Relaxed crystal structures

Sr2RuH6 (Fm-3m), relaxed in PBE:
{"group": "Fm-3m", "cell": {"a": 7.625}, "sites": [["Sr", "8c", 0.25, 0.25, 0.25], ["Ru", "4a", 0, 0, 0], ["H", "24e", 0.2261, 0, 0]]}

Sr2IrH5 (P4/nmm), relaxed in PBE:
{"group": "P4/nmm", "origin": 2, "cell": {"a": 5.351, "c": 7.875}, "sites": [["Sr", "2a", 0.75, 0.25, 0], ["Sr", "2b", 0.75, 0.25, 0.5], ["Ir", "2c", 0.25, 0.25, 0.2569], ["H", "2c", 0.25, 0.25, 0.4832], ["H", "8j", 0.4732, 0.4732, 0.2459]]}

LiSr2ReH6 (Fm-3m), relaxed in PBE:
{"group": "Fm-3m", "cell": {"a": 7.686}, "sites": [["Sr", "8c", 0.25, 0.25, 0.25], ["Re", "4a", 0, 0, 0], ["Li", "4b", 0.5, 0.5, 0.5], ["H", "24e", 0.2363, 0, 0]]}

Sr2IrH5 (I4mm), relaxed in PBE:
{"group": "I4mm", "cell": {"a": 5.353, "c": 7.872}, "sites": [["Sr", "4b", 0, 0.5, 0.245], ["Ir", "2a", 0, 0, 0.0015], ["H", "2a", 0, 0, 0.2271], ["H", "8c", 0.2231, 0.2231, 0.9905]]}

K2SrFeH6 (Fm-3m), relaxed in PBE:
{"group": "Fm-3m", "cell": {"a": 8.112}, "sites": [["K", "8c", 0.25, 0.25, 0.25], ["Fe", "4a", 0, 0, 0], ["Sr", "4b", 0.5, 0.5, 0.5], ["H", "24e", 0.2027, 0, 0]]}

SrAl2Te4 (P4/nbm), relaxed in PBE:
{"group": "P4/nbm", "origin": 1, "cell": {"a": 8.396, "c": 6.751}, "sites": [["Sr", "2a", 0, 0, 0], ["Al", "2c", 0, 0.5, 0], ["Al", "2d", 0, 0.5, 0.5], ["Te", "8m", 0.1726, 0.6726, 0.2485]]}

SrAl2Te4 (I422), relaxed in PBE:
{"group": "I422", "cell": {"a": 8.417, "c": 6.724}, "sites": [["Sr", "2a", 0, 0, 0], ["Al", "4c", 0, 0.5, 0], ["Te", "8j", 0.1723, 0.6723, 0.25]]}

Li4SrAs2 (R-3m), relaxed in PBE:
{"group": "R-3m", "cell": {"a": 4.414, "c": 24.08}, "sites": [["Sr", "3a", 0, 0, 0], ["As", "6c", 0, 0, 0.2466], ["Li", "6c", 0, 0, 0.1376], ["Li", "6c", 0, 0, 0.4304]]}

Sr2AsH (R-3m), relaxed in PBE:
{"group": "R-3m", "cell": {"a": 4.491, "c": 19.216}, "sites": [["Sr", "6c", 0, 0, 0.2502], ["As", "3a", 0, 0, 0], ["H", "3b", 0, 0, 0.5]]}
